Relaxed structures: R-3c FeBO3(10-11) on P3121 BeF2(10-10)

2 cells of FeBO3(10-11) on 2 of BeF2(10-10), with [1-210] along [1-210]; the film is strained by +2.4% and +0.0% in the plane and −0.3% along its normal. The learned potential PET-MAD placed the film on the substrate, for up to three pairs of terminations. DFT then relaxed up to 6 Å on each side of the interface, with the rest of the substrate held and the rest of the film rigid, and the same atoms of each slab alone.

The interface (18 B, 30 Be, 60 F, 18 Fe and 54 O atoms), relaxed in r2SCAN+rVV10:
180
Lattice="4.6128 0 0 0 10.1866 0 0 0 50.4" pbc="T T F"
F 1.142 1.489 6.511
F 1.142 6.582 6.511
F 2.245 4.191 6.662
F 2.245 9.285 6.662
Be 1.271 0.248 7.233
Be 1.271 5.341 7.233
Be 3.41 3.613 7.361
Be 3.41 8.706 7.361
F 4.559 4.516 7.483
F 4.559 9.609 7.483
F 3.411 2.386 8.197
F 3.411 7.479 8.197
F 1.821 0.474 8.716
F 1.821 5.567 8.716
Be 2.519 1.706 9.287
Be 2.519 6.799 9.287
F 1.559 2.815 9.781
F 1.559 7.909 9.781
F 3.404 1.204 10.455
F 3.404 6.297 10.455
F 4.234 3.95 10.911
F 4.234 9.044 10.911
Be 1.049 3.393 11.12
Be 1.049 8.487 11.12
Be 3.36 0.018 11.457
Be 3.36 5.111 11.457
F 1.926 4.562 11.656
F 1.926 9.655 11.656
F 1.082 2.229 12.143
F 1.082 7.323 12.143
F 3.911 0.531 12.802
F 3.911 5.625 12.802
Be 0.197 1.698 13.289
Be 0.197 6.791 13.289
F 3.911 2.864 13.776
F 3.911 7.957 13.776
F 1.082 1.166 14.435
F 1.082 6.26 14.435
F 1.926 3.927 14.922
F 1.926 9.02 14.922
Be 3.361 3.396 15.116
Be 3.361 8.489 15.116
Be 1.055 0 15.457
Be 1.055 5.093 15.457
F 4.232 4.562 15.651
F 4.232 9.655 15.651
F 3.389 2.229 16.138
F 3.389 7.323 16.138
F 1.605 0.531 16.797
F 1.605 5.625 16.797
Be 2.503 1.698 17.284
Be 2.503 6.791 17.284
F 1.605 2.864 17.771
F 1.605 7.957 17.771
F 3.389 1.166 18.43
F 3.389 6.26 18.43
F 4.232 3.927 18.917
F 4.232 9.02 18.917
Be 1.055 3.396 19.111
Be 1.055 8.489 19.111
Be 3.361 0 19.451
Be 3.361 5.093 19.451
F 1.926 4.562 19.645
F 1.926 9.655 19.645
F 1.082 2.229 20.132
F 1.082 7.323 20.132
F 3.914 0.533 20.792
F 3.948 5.584 20.791
Be 0.257 1.641 21.3
Be 0.312 6.673 21.296
F 4.109 7.809 21.936
F 4.051 2.744 22.023
F 1.255 1.021 22.288
F 1.278 6.038 22.322
F 2.252 9.046 22.958
F 2.121 3.824 23.244
Be 3.63 8.385 23.272
Be 3.573 3.32 23.381
Be 1.289 10.17 23.413
Be 1.248 5.074 23.538
F 4.522 9.559 23.72
F 4.436 4.535 23.782
F 3.761 7.219 24.34
F 3.645 2.224 24.49
F 1.58 0.805 24.726
F 1.731 5.843 24.785
F 2.021 8.411 25.279
Be 2.632 6.947 25.398
Be 2.684 1.596 25.526
O 3.215 0.367 26.458
F 2.188 2.676 26.515
Fe 1.546 9.451 26.798
O 2.626 6.612 27.018
O 0.474 7.757 27.036
O 0.652 0.758 27.532
B 1.372 6.784 27.536
B 3.889 0.775 27.585
O 0.062 3.42 28.317
O 2.381 8.791 28.423
Fe 1.614 2.416 28.45
Fe 3.869 7.466 28.545
O 3.224 1.148 28.715
O 0.869 6.204 28.67
O 2.587 3.94 29.335
B 3.974 3.858 29.377
O 0.252 9.024 29.485
B 1.619 9.06 29.548
O 0.95 1.559 30.222
O 3.216 6.659 30.212
Fe 3.94 0.403 30.442
Fe 1.608 5.383 30.363
O 0.001 4.226 30.57
O 2.313 9.359 30.679
B 1.623 1.905 31.367
O 3.003 1.923 31.368
O 0.688 6.978 31.351
B 3.928 6.982 31.365
O 2.306 4.648 32.138
O 0 9.741 32.138
Fe 3.924 3.436 32.326
Fe 1.618 8.53 32.326
O 0.931 2.229 32.514
O 3.238 7.322 32.514
O 0.235 4.981 33.287
B 1.615 4.984 33.285
O 2.542 10.075 33.287
B 3.922 10.077 33.285
O 3.236 2.65 34.057
O 0.93 7.744 34.057
Fe 1.62 1.438 34.246
Fe 3.926 6.531 34.246
O 4.612 0.231 34.432
O 2.305 5.324 34.432
O 0.695 2.984 35.205
B 3.928 2.986 35.204
B 1.622 8.079 35.204
O 3.002 8.077 35.205
O 2.306 0.65 35.976
O 0 5.743 35.976
Fe 1.618 4.532 36.164
Fe 3.924 9.625 36.164
O 3.238 3.324 36.352
O 0.931 8.417 36.352
O 0.235 0.984 37.125
B 1.615 0.986 37.123
O 2.542 6.077 37.125
B 3.922 6.08 37.123
O 0.93 3.746 37.895
O 3.236 8.839 37.895
Fe 3.926 2.533 38.083
Fe 1.62 7.626 38.083
O 2.305 1.326 38.27
O 4.612 6.42 38.27
B 1.626 4.096 39.034
B 3.937 9.199 39.005
O 3.006 4.072 39.06
O 0.704 9.162 39.052
O 0.004 1.676 39.638
O 2.342 6.847 39.835
Fe 1.616 0.537 39.949
Fe 3.941 5.666 40.075
O 3.23 9.581 40.13
O 0.914 4.428 40.181
B 3.95 2.012 40.777
O 2.578 2.007 40.91
B 1.705 7.235 41.033
O 0.304 7.169 41.066
O 3.189 4.778 41.748
Fe 3.883 8.75 41.729
O 0.146 2.27 41.836
O 0.854 9.892 41.782
Fe 1.631 3.655 41.86
O 2.409 7.7 42.085
B 3.874 4.218 42.835
B 1.525 0.163 42.931
O 2.922 0.075 42.952
O 0.538 4.467 43.115
Fe 3.945 1.593 43.415
O 3.063 3.232 43.496
O 0.878 0.77 43.958

The strained slab of R-3c FeBO3(10-11) alone (18 B, 18 Fe and 54 O atoms), relaxed in r2SCAN+rVV10:
90
Lattice="4.6128 0 0 0 10.1866 0 0 0 30.72" pbc="T T F"
O 3.261 0.086 6.599
O 0.775 7.772 7.041
Fe 1.63 9.481 7.051
O 2.842 6.526 7.423
B 3.89 0.738 7.614
O 0.673 0.874 7.563
B 1.557 6.79 7.695
O 0.106 3.43 8.464
Fe 3.949 7.425 8.629
O 3.222 1.181 8.75
O 2.454 8.798 8.657
Fe 1.577 2.342 8.766
O 0.9 6.248 8.798
O 2.607 3.92 9.478
B 3.998 3.865 9.52
O 0.293 9.076 9.601
B 1.655 9.066 9.73
O 0.939 1.536 10.408
O 3.236 6.668 10.368
Fe 1.634 5.418 10.484
Fe 3.927 0.364 10.568
O 0.022 4.229 10.715
O 2.321 9.395 10.874
B 1.64 1.898 11.545
O 3.012 1.918 11.503
O 0.702 7.001 11.503
B 3.938 6.99 11.516
O 2.316 4.657 12.293
O 0.01 9.75 12.293
Fe 3.934 3.445 12.481
Fe 1.628 8.538 12.481
O 0.942 2.237 12.669
O 3.248 7.33 12.669
O 0.245 4.99 13.442
B 1.625 4.993 13.44
O 2.552 10.083 13.442
B 3.932 10.086 13.44
O 3.246 2.659 14.212
O 0.94 7.752 14.212
Fe 1.63 1.446 14.4
Fe 3.936 6.54 14.4
O 0.009 0.239 14.587
O 2.315 5.333 14.587
O 0.705 2.992 15.36
B 3.938 2.994 15.359
B 1.632 8.088 15.359
O 3.012 8.086 15.36
O 2.316 0.659 16.13
O 0.01 5.752 16.13
Fe 1.628 4.54 16.319
Fe 3.934 9.634 16.319
O 3.248 3.333 16.506
O 0.942 8.426 16.506
O 0.245 0.992 17.279
B 1.625 0.995 17.277
O 2.552 6.085 17.279
B 3.932 6.088 17.277
O 0.94 3.754 18.049
O 3.246 8.847 18.049
Fe 3.936 2.542 18.238
Fe 1.63 7.635 18.238
O 2.315 1.335 18.425
O 0.009 6.428 18.425
B 1.636 4.105 19.189
O 3.017 4.081 19.214
O 0.714 9.17 19.207
B 3.947 9.207 19.16
O 0.014 1.684 19.793
O 2.353 6.856 19.989
Fe 1.627 0.545 20.104
Fe 3.951 5.674 20.23
O 0.924 4.436 20.336
O 3.24 9.59 20.285
B 3.96 2.021 20.932
O 2.588 2.016 21.064
O 0.314 7.177 21.22
B 1.715 7.244 21.188
O 3.199 4.786 21.902
Fe 3.893 8.759 21.884
O 0.864 9.9 21.937
O 0.156 2.279 21.991
Fe 1.641 3.663 22.015
O 2.419 7.708 22.24
B 3.884 4.227 22.99
O 2.933 0.083 23.107
B 1.535 0.171 23.085
O 0.548 4.475 23.27
Fe 3.955 1.601 23.57
O 3.073 3.241 23.65
O 0.888 0.778 24.113

The interface (18 B, 30 Be, 60 F, 18 Fe and 54 O atoms), relaxed in r2SCAN+rVV10:
180
Lattice="4.6128 0 0 0 10.1866 0 0 0 51.2" pbc="T T F"
F 3.949 0.493 6.792
F 3.949 5.586 6.792
Be 4.519 1.45 7.644
Be 4.519 6.543 7.644
F 3.923 2.797 7.975
F 3.923 7.89 7.975
F 1.081 1.13 8.562
F 1.081 6.223 8.562
F 1.969 3.918 9.116
F 1.969 9.011 9.116
Be 3.399 3.399 9.3
Be 3.399 8.493 9.3
Be 1.102 5.08 9.618
Be 1.102 10.173 9.618
F 4.274 4.565 9.812
F 4.274 9.658 9.812
F 3.427 2.254 10.353
F 3.427 7.347 10.353
F 1.631 0.557 10.946
F 1.631 5.651 10.946
Be 2.517 1.712 11.48
Be 2.517 6.806 11.48
F 1.604 2.866 11.968
F 1.604 7.96 11.968
F 3.389 1.166 12.631
F 3.389 6.26 12.631
F 4.232 3.927 13.118
F 4.232 9.02 13.118
Be 1.055 3.396 13.312
Be 1.055 8.489 13.312
Be 3.361 0 13.653
Be 3.361 5.093 13.653
F 1.926 4.562 13.847
F 1.926 9.655 13.847
F 1.082 2.229 14.334
F 1.082 7.323 14.334
F 3.911 0.531 14.993
F 3.911 5.625 14.993
Be 0.197 1.698 15.48
Be 0.197 6.791 15.48
F 3.911 2.864 15.967
F 3.911 7.957 15.967
F 1.082 1.166 16.626
F 1.082 6.26 16.626
F 1.926 3.927 17.113
F 1.926 9.02 17.113
Be 3.361 3.396 17.307
Be 3.361 8.489 17.307
Be 1.055 0 17.647
Be 1.055 5.093 17.647
F 4.232 4.562 17.841
F 4.232 9.655 17.841
F 3.389 2.229 18.329
F 3.389 7.323 18.329
F 1.605 0.531 18.987
F 1.605 5.625 18.987
Be 2.503 1.698 19.475
Be 2.503 6.791 19.475
F 1.605 2.864 19.962
F 1.605 7.957 19.962
F 3.389 1.166 20.621
F 3.389 6.26 20.621
F 4.192 3.852 21.004
F 4.275 9.082 21.07
Be 1.018 3.374 21.33
Be 1.077 8.528 21.279
Be 3.346 5.025 21.55
Be 3.409 0.031 21.651
F 1.89 4.584 21.759
F 1.981 9.645 21.878
F 1.019 7.319 22.223
F 1.021 2.409 22.575
F 4.014 0.615 22.927
F 3.984 5.428 22.892
Be 0.12 6.712 23.293
F 3.61 7.755 23.619
Be 0.269 1.631 23.734
F 1.142 6.3 24.387
F 3.936 2.508 24.615
F 1.199 0.946 24.808
Be 3.15 8.44 24.917
F 1.956 3.949 25.04
F 3.897 9.732 25.105
F 1.664 8.702 25.199
Be 1.129 5.184 25.419
Be 3.333 3.501 25.63
F 4.26 4.778 25.589
Be 0.727 9.886 25.675
F 3.767 7.469 26.007
O 1.722 5.753 26.835
F 3.176 3.175 27.132
O 0.445 9.714 27.244
Fe 3.28 6.596 27.562
O 2.796 0.261 27.8
B 4.086 0.057 28.064
B 1.214 5.373 28.059
O 4.473 5.321 28.154
O 3.001 7.928 28.838
O 0.714 2.877 28.882
Fe 1.645 9.44 28.884
Fe 3.691 3.741 29.046
O 2.078 5.278 29.103
O 4.587 0.2 29.354
O 0.473 7.502 29.883
B 1.367 2.448 29.977
O 2.751 2.356 29.957
B 3.739 7.577 30
O 4.388 4.777 30.741
O 2.16 9.89 30.757
Fe 1.365 6.027 30.933
Fe 3.755 0.91 30.977
O 3.026 7.242 31.122
O 0.715 2.137 31.16
O 2.328 4.465 31.875
B 3.709 4.463 31.893
O 0.057 9.53 31.893
B 1.433 9.547 31.881
O 3.032 1.717 32.668
O 0.726 6.811 32.668
Fe 1.414 2.929 32.856
Fe 3.72 8.022 32.856
O 4.407 4.137 33.044
O 2.1 9.23 33.044
O 0.49 1.384 33.817
B 3.723 1.381 33.815
B 1.417 6.475 33.815
O 2.796 6.477 33.817
O 2.102 3.715 34.587
O 4.408 8.808 34.587
Fe 3.719 4.928 34.776
Fe 1.412 10.021 34.776
O 3.033 1.041 34.963
O 0.727 6.135 34.963
O 0.03 3.382 35.736
B 1.41 3.38 35.734
O 2.337 8.475 35.736
B 3.716 8.473 35.734
O 0.726 0.622 36.506
O 3.032 5.715 36.506
Fe 3.72 1.833 36.694
Fe 1.414 6.927 36.694
O 2.1 3.041 36.882
O 4.407 8.135 36.882
B 1.417 0.286 37.653
O 2.796 0.288 37.655
O 0.49 5.382 37.655
B 3.723 5.379 37.653
O 4.408 2.62 38.425
O 2.102 7.713 38.425
Fe 1.412 3.832 38.614
Fe 3.719 8.925 38.614
O 3.033 5.039 38.8
O 0.727 10.132 38.8
B 1.401 7.353 39.536
O 2.332 2.293 39.59
B 3.712 2.269 39.564
O 0.022 7.39 39.582
O 0.721 4.69 40.168
O 2.996 9.705 40.365
Fe 3.722 5.828 40.479
Fe 1.397 0.7 40.605
O 4.425 1.938 40.712
O 2.108 6.971 40.661
B 1.388 4.353 41.307
O 2.761 4.358 41.44
B 3.634 9.317 41.563
O 0.421 9.383 41.596
O 2.15 1.588 42.278
O 4.484 6.66 42.312
Fe 1.455 7.801 42.259
Fe 3.708 2.711 42.391
O 0.58 4.095 42.366
O 2.929 8.852 42.615
B 1.464 2.147 43.366
B 3.813 6.203 43.461
O 2.416 6.291 43.483
O 0.187 1.899 43.645
Fe 1.393 4.773 43.946
O 2.275 3.133 44.026
O 4.46 5.596 44.489
